Relaxed surfaces of Ni4Ge3Si (P21/m)

Miller indices refer to the conventional cell with roughly a = 5.4 Å, b = 3.4 Å, c = 11.6 Å, beta = 90.0°. A slab's termination, or an adsorbate's site, needn't be the most stable one. Unless it was free, the lattice is the bulk crystal's, which may come from another functional.

A (012) slab (18 Ge, 24 Ni and 6 Si atoms), relaxed in r2SCAN:
48
Lattice="5.28 0 0 -0.0064 13.3787 0 0 0 21.832" pbc="T T F"
Ge 1.716 7.377 7.001
Ge 1.704 0.631 7.063
Ge 0.942 10.729 7.071
Si 0.947 3.983 7.304
Ni 2.598 5.354 7.926
Ni 0.02 8.733 7.918
Ni 0.065 2.011 8.041
Ni 2.654 12.015 8.016
Ni 0.085 5.987 8.083
Ni 2.602 9.383 8.146
Ni 2.525 2.67 8.245
Ni 0.049 12.661 8.211
Ge 3.646 7.372 8.839
Ge 3.626 0.684 8.911
Ge 4.262 4.03 8.896
Si 4.302 10.688 8.865
Ge 1.026 9.166 9.946
Si 1.02 2.486 10.026
Ge 1.597 5.846 9.964
Ge 1.599 12.516 10.001
Ni 2.724 10.531 10.707
Ni 5.278 0.582 10.81
Ni 2.632 3.853 10.779
Ni 5.224 7.243 10.792
Ni 0.049 4.401 11.04
Ni -0.005 11.062 11.022
Ni 2.55 1.113 11.125
Ni 2.642 7.791 11.053
Si 4.253 9.158 11.806
Ge 3.668 12.507 11.831
Ge 4.247 2.478 11.886
Ge 3.677 5.799 11.868
Ge 1.012 7.614 12.936
Ge 1.648 10.96 12.921
Si 0.972 0.956 12.967
Ge 1.628 4.272 12.993
Ni 2.749 8.974 13.587
Ni 5.218 12.362 13.621
Ni 2.671 2.261 13.686
Ni 5.188 5.657 13.749
Ni 5.208 9.633 13.791
Ni 2.613 13.008 13.816
Ni 5.254 2.911 13.914
Ni 2.675 6.29 13.906
Si 4.327 7.661 14.528
Ge 4.332 0.915 14.761
Ge 3.557 4.267 14.831
Ge 3.57 11.013 14.768

A (012) slab with H added as an adsorbate (18 Ge, 1 H, 24 Ni and 6 Si atoms), relaxed in r2SCAN with the first 28 atoms held:
49
Lattice="5.28 0 0 -0.0064 13.3787 0 0 0 21.832" pbc="T T F"
Ge 1.704 0.631 5.813
Ge 1.716 7.377 5.751
Ge 0.942 10.729 5.821
Si 0.947 3.983 6.054
Ni 2.598 5.354 6.676
Ni 0.02 8.733 6.668
Ni 0.065 2.011 6.791
Ni 0.085 5.987 6.833
Ni 2.654 12.015 6.766
Ni 2.602 9.383 6.896
Ni 2.525 2.67 6.995
Ni 0.049 12.661 6.961
Ge 4.262 4.03 7.646
Ge 3.646 7.372 7.589
Si 4.302 10.688 7.615
Ge 3.626 0.684 7.661
Ge 1.597 5.846 8.714
Ge 1.026 9.166 8.696
Si 1.02 2.486 8.776
Ge 1.599 12.516 8.751
Ni 2.632 3.853 9.529
Ni 5.224 7.243 9.542
Ni 2.724 10.531 9.457
Ni 5.278 0.582 9.56
Ni 0.049 4.401 9.79
Ni 2.642 7.791 9.803
Ni -0.005 11.062 9.772
Ni 2.55 1.113 9.875
Si 4.251 9.151 10.542
Ge 4.246 2.478 10.635
Ge 3.669 5.802 10.6
Ge 3.67 12.508 10.582
Si 0.977 0.948 11.721
Ge 1.641 4.268 11.743
Ge 0.999 7.625 11.725
Ge 1.665 10.947 11.662
Ni 2.673 2.255 12.443
Ni 5.191 5.647 12.439
Ni 2.777 8.963 12.357
Ni 5.226 12.35 12.364
Ni 5.212 9.641 12.495
Ni 2.688 6.292 12.639
Ni 2.615 12.991 12.573
Ni 5.255 2.907 12.66
Si 4.332 7.642 13.414
Ge 4.335 0.906 13.5
Ge 3.573 10.979 13.498
Ge 3.579 4.3 13.564
H 4.758 7.724 14.845

A (012) slab with H added as an adsorbate (18 Ge, 1 H, 24 Ni and 6 Si atoms), relaxed in r2SCAN with the first 28 atoms held:
49
Lattice="5.28 0 0 -0.0064 13.3787 0 0 0 21.832" pbc="T T F"
Ge 1.704 0.631 5.813
Ge 1.716 7.377 5.751
Ge 0.942 10.729 5.821
Si 0.947 3.983 6.054
Ni 2.598 5.354 6.676
Ni 0.02 8.733 6.668
Ni 0.065 2.011 6.791
Ni 0.085 5.987 6.833
Ni 2.654 12.015 6.766
Ni 2.602 9.383 6.896
Ni 2.525 2.67 6.995
Ni 0.049 12.661 6.961
Ge 4.262 4.03 7.646
Ge 3.646 7.372 7.589
Si 4.302 10.688 7.615
Ge 3.626 0.684 7.661
Ge 1.597 5.846 8.714
Ge 1.026 9.166 8.696
Si 1.02 2.486 8.776
Ge 1.599 12.516 8.751
Ni 2.632 3.853 9.529
Ni 5.224 7.243 9.542
Ni 2.724 10.531 9.457
Ni 5.278 0.582 9.56
Ni 0.049 4.401 9.79
Ni 2.642 7.791 9.803
Ni -0.005 11.062 9.772
Ni 2.55 1.113 9.875
Ge 4.243 2.479 10.618
Ge 3.677 5.8 10.617
Si 4.252 9.159 10.557
Ge 3.659 12.505 10.561
Si 0.982 0.958 11.743
Ge 1.649 4.256 11.742
Ge 1.021 7.605 11.689
Ge 1.666 10.952 11.671
Ni 2.754 8.965 12.344
Ni 5.229 12.35 12.322
Ni 2.699 2.255 12.477
Ni 5.197 5.645 12.488
Ni 5.215 9.627 12.54
Ni 5.259 2.909 12.633
Ni 2.62 12.991 12.562
Ni 2.681 6.274 12.662
Si 4.333 7.65 13.271
Ge 4.326 0.873 13.532
Ge 3.599 11.032 13.518
Ge 3.57 4.243 13.574
H 4.784 0.858 15.002

A (012) slab with CH3 added as an adsorbate (1 C, 18 Ge, 3 H, 24 Ni and 6 Si atoms), relaxed in r2SCAN with the first 28 atoms held:
52
Lattice="5.28 0 0 -0.0064 13.3787 0 0 0 21.832" pbc="T T F"
Ge 1.704 0.631 5.813
Ge 1.716 7.377 5.751
Ge 0.942 10.729 5.821
Si 0.947 3.983 6.054
Ni 2.598 5.354 6.676
Ni 0.02 8.733 6.668
Ni 0.065 2.011 6.791
Ni 0.085 5.987 6.833
Ni 2.654 12.015 6.766
Ni 2.602 9.383 6.896
Ni 2.525 2.67 6.995
Ni 0.049 12.661 6.961
Ge 4.262 4.03 7.646
Ge 3.646 7.372 7.589
Si 4.302 10.688 7.615
Ge 3.626 0.684 7.661
Ge 1.597 5.846 8.714
Ge 1.026 9.166 8.696
Si 1.02 2.486 8.776
Ge 1.599 12.516 8.751
Ni 2.632 3.853 9.529
Ni 5.224 7.243 9.542
Ni 2.724 10.531 9.457
Ni 5.278 0.582 9.56
Ni 0.049 4.401 9.79
Ni 2.642 7.791 9.803
Ni -0.005 11.062 9.772
Ni 2.55 1.113 9.875
Si 4.251 9.151 10.542
Ge 4.246 2.478 10.634
Ge 3.671 5.804 10.599
Ge 3.67 12.508 10.581
Si 0.976 0.954 11.72
Ge 1.638 4.276 11.741
Ge 0.998 7.634 11.725
Ge 1.663 10.951 11.662
Ni 2.671 2.262 12.441
Ni 5.191 5.659 12.44
Ni 2.783 8.965 12.359
Ni 5.226 12.356 12.362
Ni 5.209 9.646 12.495
Ni 2.691 6.304 12.636
Ni 2.614 12.998 12.571
Ni 5.254 2.914 12.658
Si 4.331 7.648 13.442
Ge 4.334 0.913 13.498
Ge 3.571 10.989 13.496
Ge 3.573 4.305 13.556
C 4.818 7.743 15.262
H 0.492 8.255 15.387
H 4.902 6.74 15.684
H 4.054 8.295 15.813

A (012) slab with CH3 added as an adsorbate (1 C, 18 Ge, 3 H, 24 Ni and 6 Si atoms), relaxed in r2SCAN with the first 28 atoms held:
52
Lattice="5.28 0 0 -0.0064 13.3787 0 0 0 21.832" pbc="T T F"
Ge 1.704 0.631 5.813
Ge 1.716 7.377 5.751
Ge 0.942 10.729 5.821
Si 0.947 3.983 6.054
Ni 2.598 5.354 6.676
Ni 0.02 8.733 6.668
Ni 0.065 2.011 6.791
Ni 0.085 5.987 6.833
Ni 2.654 12.015 6.766
Ni 2.602 9.383 6.896
Ni 2.525 2.67 6.995
Ni 0.049 12.661 6.961
Ge 4.262 4.03 7.646
Ge 3.646 7.372 7.589
Si 4.302 10.688 7.615
Ge 3.626 0.684 7.661
Ge 1.597 5.846 8.714
Ge 1.026 9.166 8.696
Si 1.02 2.486 8.776
Ge 1.599 12.516 8.751
Ni 2.632 3.853 9.529
Ni 5.224 7.243 9.542
Ni 2.724 10.531 9.457
Ni 5.278 0.582 9.56
Ni 0.049 4.401 9.79
Ni 2.642 7.791 9.803
Ni -0.005 11.062 9.772
Ni 2.55 1.113 9.875
Ge 4.243 2.478 10.617
Ge 3.677 5.8 10.617
Si 4.251 9.159 10.556
Ge 3.661 12.506 10.565
Si 0.983 0.964 11.743
Ge 1.647 4.263 11.741
Ge 1.019 7.61 11.688
Ge 1.662 10.958 11.67
Ni 2.753 8.97 12.343
Ni 5.227 12.36 12.333
Ni 2.7 2.261 12.474
Ni 5.197 5.65 12.488
Ni 5.213 9.631 12.539
Ni 5.257 2.916 12.628
Ni 2.621 12.998 12.564
Ni 2.68 6.28 12.662
Si 4.332 7.655 13.271
Ge 3.59 11.031 13.513
Ge 4.324 0.883 13.552
Ge 3.568 4.25 13.573
C 4.871 0.891 15.44
H 0.621 1.234 15.519
H 4.783 13.261 15.842
H 4.218 1.565 15.994

A (012) slab (18 Ge, 24 Ni and 6 Si atoms), relaxed in HSE06+D4 with the first 28 atoms held:
48
Lattice="5.28 0 0 -0.0064 13.3787 0 0 0 21.832" pbc="T T F"
Ge 1.704 0.631 5.813
Ge 1.716 7.377 5.751
Ge 0.942 10.729 5.821
Si 0.947 3.983 6.054
Ni 2.598 5.354 6.676
Ni 0.02 8.733 6.668
Ni 0.065 2.011 6.791
Ni 0.085 5.987 6.833
Ni 2.654 12.015 6.766
Ni 2.602 9.383 6.896
Ni 2.525 2.67 6.995
Ni 0.049 12.661 6.961
Ge 4.262 4.03 7.646
Ge 3.646 7.372 7.589
Si 4.302 10.688 7.615
Ge 3.626 0.684 7.661
Ge 1.597 5.846 8.714
Ge 1.026 9.166 8.696
Si 1.02 2.486 8.776
Ge 1.599 12.516 8.751
Ni 2.632 3.853 9.529
Ni 5.224 7.243 9.542
Ni 2.724 10.531 9.457
Ni 5.278 0.582 9.56
Ni 0.049 4.401 9.79
Ni 2.642 7.791 9.803
Ni -0.005 11.062 9.772
Ni 2.55 1.113 9.875
Si 4.257 9.16 10.492
Ge 3.661 12.508 10.511
Ge 4.247 2.482 10.577
Ge 3.667 5.795 10.552
Si 0.991 0.985 11.642
Ge 1.041 7.637 11.61
Ge 1.635 10.986 11.581
Ge 1.617 4.296 11.661
Ni 2.743 9.016 12.27
Ni 5.226 12.396 12.28
Ni 2.665 2.298 12.364
Ni 5.196 5.688 12.408
Ni 5.227 9.649 12.464
Ni 2.598 13.026 12.491
Ni 5.27 2.937 12.593
Ni 2.661 6.307 12.584
Si 4.315 7.675 13.092
Ge 4.327 0.941 13.35
Ge 3.564 4.294 13.448
Ge 3.571 11.037 13.368

A (012) slab with H added as an adsorbate (18 Ge, 1 H, 24 Ni and 6 Si atoms), relaxed in HSE06+D4 with the first 28 atoms held:
49
Lattice="5.28 0 0 -0.0064 13.3787 0 0 0 21.832" pbc="T T F"
Ge 1.704 0.631 5.813
Ge 1.716 7.377 5.751
Ge 0.942 10.729 5.821
Si 0.947 3.983 6.054
Ni 2.598 5.354 6.676
Ni 0.02 8.733 6.668
Ni 0.065 2.011 6.791
Ni 0.085 5.987 6.833
Ni 2.654 12.015 6.766
Ni 2.602 9.383 6.896
Ni 2.525 2.67 6.995
Ni 0.049 12.661 6.961
Ge 4.262 4.03 7.646
Ge 3.646 7.372 7.589
Si 4.302 10.688 7.615
Ge 3.626 0.684 7.661
Ge 1.597 5.846 8.714
Ge 1.026 9.166 8.696
Si 1.02 2.486 8.776
Ge 1.599 12.516 8.751
Ni 2.632 3.853 9.529
Ni 5.224 7.243 9.542
Ni 2.724 10.531 9.457
Ni 5.278 0.582 9.56
Ni 0.049 4.401 9.79
Ni 2.642 7.791 9.803
Ni -0.005 11.062 9.772
Ni 2.55 1.113 9.875
Ge 3.669 5.809 10.545
Si 4.258 9.147 10.494
Ge 3.66 12.509 10.507
Ge 4.247 2.482 10.571
Si 0.994 0.989 11.646
Ge 1.014 7.657 11.649
Ge 1.643 10.975 11.574
Ge 1.626 4.315 11.663
Ni 2.772 9.006 12.288
Ni 5.23 12.398 12.271
Ni 2.663 2.31 12.37
Ni 5.199 5.697 12.376
Ni 5.227 9.667 12.433
Ni 2.598 13.022 12.497
Ni 5.27 2.949 12.586
Ni 2.676 6.334 12.574
Ge 4.326 0.947 13.337
Si 4.33 7.678 13.303
Ge 3.565 11.01 13.338
Ge 3.577 4.34 13.418
H 4.77 7.788 14.728

A (012) slab with CH3 added as an adsorbate (1 C, 18 Ge, 3 H, 24 Ni and 6 Si atoms), relaxed in HSE06+D4 with the first 28 atoms held:
52
Lattice="5.28 0 0 -0.0064 13.3787 0 0 0 21.832" pbc="T T F"
Ge 1.704 0.631 5.813
Ge 1.716 7.377 5.751
Ge 0.942 10.729 5.821
Si 0.947 3.983 6.054
Ni 2.598 5.354 6.676
Ni 0.02 8.733 6.668
Ni 0.065 2.011 6.791
Ni 0.085 5.987 6.833
Ni 2.654 12.015 6.766
Ni 2.602 9.383 6.896
Ni 2.525 2.67 6.995
Ni 0.049 12.661 6.961
Ge 4.262 4.03 7.646
Ge 3.646 7.372 7.589
Si 4.302 10.688 7.615
Ge 3.626 0.684 7.661
Ge 1.597 5.846 8.714
Ge 1.026 9.166 8.696
Si 1.02 2.486 8.776
Ge 1.599 12.516 8.751
Ni 2.632 3.853 9.529
Ni 5.224 7.243 9.542
Ni 2.724 10.531 9.457
Ni 5.278 0.582 9.56
Ni 0.049 4.401 9.79
Ni 2.642 7.791 9.803
Ni -0.005 11.062 9.772
Ni 2.55 1.113 9.875
Ge 3.668 5.809 10.545
Si 4.255 9.147 10.495
Ge 3.661 12.509 10.512
Ge 4.244 2.484 10.575
Si 0.994 0.989 11.648
Ge 1.015 7.662 11.65
Ge 1.643 10.973 11.575
Ge 1.621 4.316 11.663
Ni 2.775 9.005 12.291
Ni 5.233 12.399 12.272
Ni 2.661 2.311 12.372
Ni 5.198 5.704 12.372
Ni 5.225 9.662 12.431
Ni 2.596 13.018 12.498
Ni 5.269 2.944 12.587
Ni 2.678 6.336 12.57
Ge 4.323 0.944 13.336
Si 4.327 7.675 13.326
Ge 3.57 11.017 13.341
Ge 3.576 4.34 13.412
C 4.825 7.79 15.137
H 0.47 8.356 15.255
H 4.973 6.792 15.551
H 4.034 8.294 15.698
